Relaxed structures from a DFT study of TiCl4 adsorbed on Ge(100)-(2×1), with one SH and one H on each dimer, and every SH on the same side of the row

They can include metastable forms and reference structures, such as a clean host or a free molecule. Learned potentials proposed many of the starting structures, and made any amorphous part.

A slab (Cl4Ge56H24S4Ti), relaxed in r2SCAN+rVV10 with the first 32 atoms held:
89
Lattice="11.3135 0 0 0 11.3135 0 0 0 33" pbc="T T F"
H 3.677 0.849 5.008
H 9.332 0.846 5.002
H 4.809 1.98 5.006
H 10.468 1.982 5.001
H 0.847 3.673 5.001
H 6.505 3.678 5.008
H 1.982 4.81 5.002
H 7.637 4.81 5.006
H 3.675 6.502 5
H 9.333 6.506 5.008
H 4.812 7.638 5.001
H 10.465 7.64 5.005
H 0.85 9.334 5.009
H 6.503 9.33 5.001
H 1.98 10.467 5.006
H 7.641 10.466 5
Ge 2.828 0 5.938
Ge 8.485 0 5.938
Ge 0 2.828 5.938
Ge 5.657 2.828 5.938
Ge 2.828 5.657 5.938
Ge 8.485 5.657 5.938
Ge 0 8.485 5.938
Ge 5.657 8.485 5.938
Ge 1.414 1.414 7.353
Ge 7.071 1.414 7.353
Ge 4.243 4.243 7.353
Ge 9.899 4.243 7.353
Ge 1.414 7.071 7.353
Ge 7.071 7.071 7.353
Ge 4.243 9.899 7.353
Ge 9.899 9.899 7.353
Ge 11.293 0.025 8.755
Ge 2.81 2.849 8.76
Ge 8.506 2.809 8.759
Ge 0.028 5.63 8.761
Ge 5.632 5.677 8.758
Ge 2.847 8.465 8.759
Ge 8.464 8.503 8.755
Ge 5.673 11.296 8.763
Ge 4.239 1.42 10.103
Ge 7.064 4.24 10.087
Ge 9.901 7.068 10.079
Ge 1.416 9.909 10.086
Ge 9.912 1.424 10.247
Ge 4.229 7.057 10.25
Ge 7.067 9.891 10.242
Ge 1.431 4.243 10.26
Ge 8.491 5.646 11.441
Ge 0.008 8.482 11.434
Ge 2.826 0.003 11.472
Ge 5.653 2.836 11.474
Ge 8.489 0.002 11.674
Ge 0.016 2.838 11.719
Ge 2.826 5.658 11.744
Ge 5.641 8.471 11.691
Ge 1.479 1.333 13.047
Ge 7.016 1.476 12.979
Ge 9.843 4.332 13.002
Ge 7.136 6.988 12.977
Ge 1.32 7.161 13.018
Ge 9.975 9.835 12.955
Ge 4.16 9.951 13.001
Ge 4.332 4.178 13.071
Ge 5.193 0.464 14.242
Ge 8.024 3.299 14.242
Ge 8.983 7.993 14.207
Ge 3.422 2.228 14.259
Ge 6.285 5.08 14.278
Ge 10.742 6.229 14.251
Ge 2.298 9.012 14.278
Ge 0.513 10.76 14.268
H 5.543 0.128 15.698
H 8.36 2.944 15.697
Cl 2.736 5.652 15.732
H 11.018 5.931 15.721
H 2.652 8.685 15.733
S 8.412 8.706 16.253
S 11.25 0.015 16.35
S 3.104 2.441 16.527
S 6.197 5.38 16.509
H 5.248 6.333 16.519
H 7.89 7.514 16.619
H 10.803 10.09 16.649
H 4.344 2.938 16.724
Cl 0.012 3.383 17.04
Ti 1.78 4.629 17.47
Cl 0.784 6.416 18.308
Cl 3.047 4.148 19.205

A slab (Cl4Ge56H24S4Ti), relaxed in r2SCAN+rVV10 with the first 32 atoms held:
89
Lattice="11.3135 0 0 0 11.3135 0 0 0 33" pbc="T T F"
H 3.677 0.849 5.008
H 9.332 0.846 5.002
H 4.809 1.98 5.006
H 10.468 1.982 5.001
H 0.847 3.673 5.001
H 6.505 3.678 5.008
H 1.982 4.81 5.002
H 7.637 4.81 5.006
H 3.675 6.502 5
H 9.333 6.506 5.008
H 4.812 7.638 5.001
H 10.465 7.64 5.005
H 0.85 9.334 5.009
H 6.503 9.33 5.001
H 1.98 10.467 5.006
H 7.641 10.466 5
Ge 2.828 0 5.938
Ge 8.485 0 5.938
Ge 0 2.828 5.938
Ge 5.657 2.828 5.938
Ge 2.828 5.657 5.938
Ge 8.485 5.657 5.938
Ge 0 8.485 5.938
Ge 5.657 8.485 5.938
Ge 1.414 1.414 7.353
Ge 7.071 1.414 7.353
Ge 4.243 4.243 7.353
Ge 9.899 4.243 7.353
Ge 1.414 7.071 7.353
Ge 7.071 7.071 7.353
Ge 4.243 9.899 7.353
Ge 9.899 9.899 7.353
Ge 11.294 0.023 8.757
Ge 8.51 2.807 8.758
Ge 2.808 2.851 8.761
Ge 0.023 5.635 8.759
Ge 5.634 5.677 8.759
Ge 2.847 8.466 8.76
Ge 8.463 8.504 8.758
Ge 5.676 11.292 8.76
Ge 4.244 1.417 10.092
Ge 7.073 4.242 10.084
Ge 9.902 7.074 10.085
Ge 1.415 9.906 10.09
Ge 4.229 7.059 10.25
Ge 7.065 9.892 10.248
Ge 9.911 1.421 10.251
Ge 1.422 4.249 10.255
Ge 8.496 5.647 11.448
Ge 0.006 8.485 11.449
Ge 2.833 0.002 11.462
Ge 5.659 2.834 11.457
Ge 0.013 2.841 11.718
Ge 2.812 5.668 11.734
Ge 5.638 8.473 11.701
Ge 8.489 11.312 11.685
Ge 1.496 1.344 13.023
Ge 7.014 1.481 12.98
Ge 4.32 4.177 13.026
Ge 9.837 4.332 13.016
Ge 7.148 6.993 12.985
Ge 1.319 7.17 13.037
Ge 9.976 9.835 12.978
Ge 4.147 9.948 13.009
Ge 5.188 0.465 14.236
Ge 3.439 2.244 14.243
Ge 6.251 5.078 14.237
Ge 9.008 7.971 14.237
Ge 8.004 3.306 14.259
Ge 10.772 6.198 14.297
Ge 2.284 9.026 14.305
Ge 0.511 10.802 14.272
Cl 2.734 5.638 15.511
H 5.533 0.141 15.699
H 8.337 2.959 15.716
H 11.069 5.849 15.759
H 2.659 8.693 15.753
H 5.612 6.844 16.223
S 11.237 0.231 16.294
S 8.439 8.738 16.274
S 5.968 5.568 16.45
S 3.051 2.596 16.472
H 10.514 10.445 16.596
H 8.283 7.52 16.828
H 4.073 1.842 16.911
Ti 3.382 5.047 17.64
Cl 3.794 7.087 18.411
Cl 1.369 4.759 18.479
Cl 4.636 3.812 19.019

A slab (Cl4Ge56H24S4Ti), relaxed in r2SCAN+rVV10 with the first 32 atoms held:
89
Lattice="11.3135 0 0 0 11.3135 0 0 0 33" pbc="T T F"
H 3.677 0.849 5.008
H 9.332 0.846 5.002
H 4.809 1.98 5.006
H 10.468 1.982 5.001
H 0.847 3.673 5.001
H 6.505 3.678 5.008
H 1.982 4.81 5.002
H 7.637 4.81 5.006
H 3.675 6.502 5
H 9.333 6.506 5.008
H 4.812 7.638 5.001
H 10.465 7.64 5.005
H 0.85 9.334 5.009
H 6.503 9.33 5.001
H 1.98 10.467 5.006
H 7.641 10.466 5
Ge 2.828 0 5.938
Ge 8.485 0 5.938
Ge 0 2.828 5.938
Ge 5.657 2.828 5.938
Ge 2.828 5.657 5.938
Ge 8.485 5.657 5.938
Ge 0 8.485 5.938
Ge 5.657 8.485 5.938
Ge 1.414 1.414 7.353
Ge 7.071 1.414 7.353
Ge 4.243 4.243 7.353
Ge 9.899 4.243 7.353
Ge 1.414 7.071 7.353
Ge 7.071 7.071 7.353
Ge 4.243 9.899 7.353
Ge 9.899 9.899 7.353
Ge 11.291 0.02 8.761
Ge 8.509 2.803 8.756
Ge 2.804 2.853 8.761
Ge 0.02 5.638 8.756
Ge 5.636 5.68 8.759
Ge 2.848 8.466 8.759
Ge 8.464 8.507 8.765
Ge 5.681 11.29 8.754
Ge 4.247 1.41 10.076
Ge 7.074 4.239 10.079
Ge 9.907 7.074 10.092
Ge 1.413 9.9 10.092
Ge 9.893 1.405 10.256
Ge 1.406 4.249 10.253
Ge 4.243 7.075 10.252
Ge 7.071 9.906 10.257
Ge 5.669 2.815 11.436
Ge 8.499 5.641 11.445
Ge 2.843 11.309 11.446
Ge 0.007 8.484 11.468
Ge 8.476 0.002 11.733
Ge 11.299 2.83 11.704
Ge 2.821 5.67 11.706
Ge 5.648 8.501 11.713
Ge 1.49 1.339 12.969
Ge 6.982 1.502 13.027
Ge 4.316 4.158 12.955
Ge 9.813 4.311 13.022
Ge 7.146 6.984 12.971
Ge 1.347 7.16 13.028
Ge 9.973 9.815 13.025
Ge 4.161 9.987 13.029
Ge 3.345 2.319 14.243
Ge 6.164 5.131 14.231
Ge 5.12 0.539 14.289
Ge 7.952 3.354 14.306
Ge 10.835 6.133 14.282
Ge 9.037 7.895 14.252
Ge 2.311 9.018 14.308
Ge 0.537 10.807 14.261
H 5.481 0.182 15.738
H 8.298 2.966 15.747
H 11.246 5.719 15.692
H 2.703 8.663 15.746
S 11.297 0.449 16.213
S 5.425 6.045 16.155
S 2.812 3.14 16.255
S 8.327 8.577 16.32
H 7.259 7.741 16.366
H 2.16 2.029 16.658
H 5.386 4.909 16.875
H 11.016 10.615 16.862
Cl 0.104 8.219 17.379
Cl 8.865 5.414 17.457
Ti 9.653 7.261 18.37
Cl 8.194 8.439 19.52
Cl 10.758 6.366 20.042

A slab (Cl4Ge56H24S4Ti), relaxed in r2SCAN+rVV10 with the first 32 atoms held:
89
Lattice="11.3135 0 0 0 11.3135 0 0 0 33" pbc="T T F"
H 3.677 0.849 5.008
H 9.332 0.846 5.002
H 4.809 1.98 5.006
H 10.468 1.982 5.001
H 0.847 3.673 5.001
H 6.505 3.678 5.008
H 1.982 4.81 5.002
H 7.637 4.81 5.006
H 3.675 6.502 5
H 9.333 6.506 5.008
H 4.812 7.638 5.001
H 10.465 7.64 5.005
H 0.85 9.334 5.009
H 6.503 9.33 5.001
H 1.98 10.467 5.006
H 7.641 10.466 5
Ge 2.828 0 5.938
Ge 8.485 0 5.938
Ge 0 2.828 5.938
Ge 5.657 2.828 5.938
Ge 2.828 5.657 5.938
Ge 8.485 5.657 5.938
Ge 0 8.485 5.938
Ge 5.657 8.485 5.938
Ge 1.414 1.414 7.353
Ge 7.071 1.414 7.353
Ge 4.243 4.243 7.353
Ge 9.899 4.243 7.353
Ge 1.414 7.071 7.353
Ge 7.071 7.071 7.353
Ge 4.243 9.899 7.353
Ge 9.899 9.899 7.353
Ge 11.292 0.021 8.763
Ge 8.507 2.807 8.756
Ge 2.807 2.851 8.761
Ge 0.023 5.634 8.755
Ge 5.635 5.679 8.763
Ge 2.848 8.466 8.757
Ge 8.463 8.507 8.761
Ge 5.677 11.292 8.756
Ge 4.244 1.413 10.086
Ge 7.074 4.24 10.087
Ge 9.903 7.069 10.082
Ge 1.418 9.9 10.091
Ge 9.898 1.418 10.254
Ge 1.414 4.247 10.254
Ge 4.237 7.074 10.253
Ge 7.065 9.9 10.25
Ge 8.497 5.649 11.448
Ge 0.01 8.472 11.45
Ge 5.666 2.819 11.452
Ge 2.84 11.309 11.457
Ge 8.475 0.005 11.704
Ge 11.312 2.837 11.711
Ge 2.821 5.666 11.717
Ge 5.644 8.493 11.711
Ge 1.496 1.343 12.991
Ge 6.987 1.48 13.02
Ge 4.316 4.161 12.988
Ge 9.832 4.328 13.02
Ge 7.147 6.996 12.98
Ge 1.33 7.15 13.031
Ge 9.972 9.821 12.972
Ge 4.166 9.984 13.031
Ge 6.22 5.096 14.226
Ge 9.006 7.968 14.243
Ge 0.509 10.802 14.241
Ge 5.129 0.53 14.298
Ge 3.352 2.309 14.268
Ge 7.983 3.329 14.265
Ge 10.782 6.188 14.299
Ge 2.289 9.026 14.276
H 5.497 0.168 15.744
H 8.32 2.995 15.725
H 11.134 5.827 15.749
H 2.645 8.671 15.727
H 4.944 6.517 16.184
S 11.217 0.26 16.252
S 2.664 2.946 16.3
S 8.383 8.75 16.254
S 5.827 5.527 16.409
H 3.724 3.761 16.495
H 7.785 7.602 16.637
H 10.585 10.444 16.626
Cl 2.443 6.424 17.946
Cl 4.962 8.94 17.924
Ti 3.193 8.201 18.963
Cl 1.66 9.731 18.965
Cl 3.724 7.695 21.005
